Relaxed structures: I4/mmm In(101) on P63/mmc V2GaC(10-10)

8 cells of In(101) on 2 of V2GaC(10-10), with [1-3-1] along [1-210]; the film is strained by +1.5% and −4.0% in the plane and +2.4% along its normal. The learned potential PET-MAD placed the film on the substrate, for up to three pairs of terminations. DFT then relaxed up to 6 Å on each side of the interface, with the rest of the substrate held and the rest of the film rigid, and the same atoms of each slab alone.

The interface (C20Ga20In40V40), relaxed in r2SCAN+rVV10:
120
Lattice="5.8241 0 0 0 12.7579 0 0 0 38.4" pbc="T T F"
Ga 0.003 9.562 6.569
Ga 2.915 9.562 6.569
V 1.462 7.502 7.378
V 4.374 7.502 7.378
V 1.461 11.629 7.378
V 4.373 11.629 7.378
C 0.003 0.096 7.89
C 2.916 0.096 7.89
C 0.004 6.276 7.891
C 2.916 6.276 7.891
V 1.46 1.083 8.826
V 4.372 1.083 8.826
V 1.459 5.29 8.827
V 4.372 5.29 8.827
Ga 1.458 9.568 8.936
Ga 4.37 9.568 8.936
Ga 0.005 3.188 9.521
Ga 2.917 3.188 9.521
V 0.001 7.467 9.671
V 2.913 7.467 9.671
V 0.003 11.669 9.672
V 2.915 11.669 9.672
C 1.458 0.045 10.507
C 4.37 0.045 10.507
C 1.457 6.334 10.506
C 4.369 6.334 10.506
V 0.001 1.126 11.349
V 2.913 1.126 11.349
V 0.001 5.253 11.348
V 2.913 5.253 11.348
Ga 0.001 9.567 11.337
Ga 2.913 9.567 11.337
Ga 1.457 3.189 12.133
Ga 4.369 3.189 12.133
V 1.456 7.469 12.158
V 4.368 7.469 12.158
V 1.458 11.668 12.156
V 4.37 11.668 12.156
C 0 0 12.996
C 2.912 0 12.996
C 0 6.379 12.996
C 2.912 6.379 12.996
V 1.456 1.099 13.838
V 4.369 1.1 13.838
V 1.457 5.278 13.837
V 4.367 5.278 13.836
Ga 1.457 9.568 13.91
Ga 4.367 9.568 13.91
Ga 0 3.188 14.627
Ga 2.912 3.189 14.627
V 0 7.477 14.679
V 2.912 7.478 14.68
V 0.001 11.657 14.679
V 2.912 11.658 14.678
C 1.456 6.378 15.519
C 4.368 6.377 15.519
C 1.457 12.757 15.52
C 4.368 12.756 15.519
V 0.001 1.118 16.333
V 2.912 1.123 16.329
V 0.001 5.252 16.329
V 2.912 5.257 16.332
Ga 0 9.567 16.525
Ga 2.914 9.565 16.539
Ga 1.457 3.186 17.134
Ga 4.369 3.187 17.136
V 1.451 7.439 17.207
V 4.372 7.438 17.205
V 1.461 11.693 17.204
V 4.365 11.694 17.204
C 2.913 0.025 18.034
C 5.822 6.35 18.036
C 0.001 0.004 18.052
C 2.912 6.368 18.052
V 1.453 5.284 18.847
V 1.458 1.087 18.854
V 4.37 1.085 18.857
V 4.366 5.284 18.852
Ga 2.91 3.215 19.488
Ga 5.822 3.157 19.491
In 5.822 8.107 19.733
In 2.907 8.009 19.816
In 0.001 11.131 19.821
In 2.916 11.083 19.77
In 2.891 1.106 21.32
In 5.819 5.311 21.299
In 5.817 0.963 21.448
In 2.908 5.381 21.433
In 2.994 10.093 22.629
In 0.031 8.8 22.681
In 2.857 3.324 23.6
In 5.758 2.92 23.728
In 0.23 11.617 23.671
In 2.812 7.334 23.787
In 3.249 0.048 23.959
In 5.754 6.089 24.032
In 4.619 1.108 26.452
In 1.707 2.703 26.452
In 4.619 4.297 26.452
In 1.707 5.892 26.452
In 4.619 7.487 26.452
In 1.707 9.081 26.452
In 4.619 10.676 26.452
In 1.707 12.271 26.452
In 0.727 1.085 29.14
In 3.639 2.68 29.14
In 0.727 4.275 29.14
In 3.639 5.869 29.14
In 0.727 7.464 29.14
In 3.639 9.059 29.14
In 0.727 10.654 29.14
In 3.639 12.248 29.14
In 2.646 1.089 31.876
In 5.558 2.684 31.876
In 2.646 4.279 31.876
In 5.558 5.873 31.876
In 2.646 7.468 31.876
In 5.558 9.063 31.876
In 2.646 10.658 31.876
In 5.558 12.252 31.876

The strained slab of I4/mmm In(101) alone (In40), relaxed in r2SCAN+rVV10:
40
Lattice="5.8241 0 0 0 12.7579 0 0 0 24" pbc="T T F"
In 1.014 0.93 6.464
In 3.925 2.529 6.463
In 1.012 4.119 6.464
In 3.925 5.719 6.464
In 1.014 7.309 6.461
In 3.928 8.908 6.461
In 1.016 10.498 6.461
In 3.928 12.098 6.461
In 2.733 0.934 9.268
In 5.645 2.523 9.269
In 2.736 4.124 9.269
In 5.65 5.713 9.268
In 2.738 7.314 9.268
In 5.651 8.902 9.267
In 2.737 10.503 9.267
In 5.646 12.091 9.268
In 4.625 0.953 12.003
In 1.713 2.548 12.003
In 4.625 4.143 12.003
In 1.713 5.738 12.003
In 4.625 7.332 12.003
In 1.713 8.927 12.003
In 4.625 10.522 12.003
In 1.713 12.117 12.003
In 0.734 0.931 14.691
In 3.646 2.526 14.691
In 0.734 4.12 14.691
In 3.646 5.715 14.691
In 0.734 7.31 14.691
In 3.646 8.905 14.691
In 0.734 10.499 14.691
In 3.646 12.094 14.691
In 2.653 0.935 17.427
In 5.565 2.53 17.427
In 2.653 4.124 17.427
In 5.565 5.719 17.427
In 2.653 7.314 17.427
In 5.565 8.909 17.427
In 2.653 10.503 17.427
In 5.565 12.098 17.427
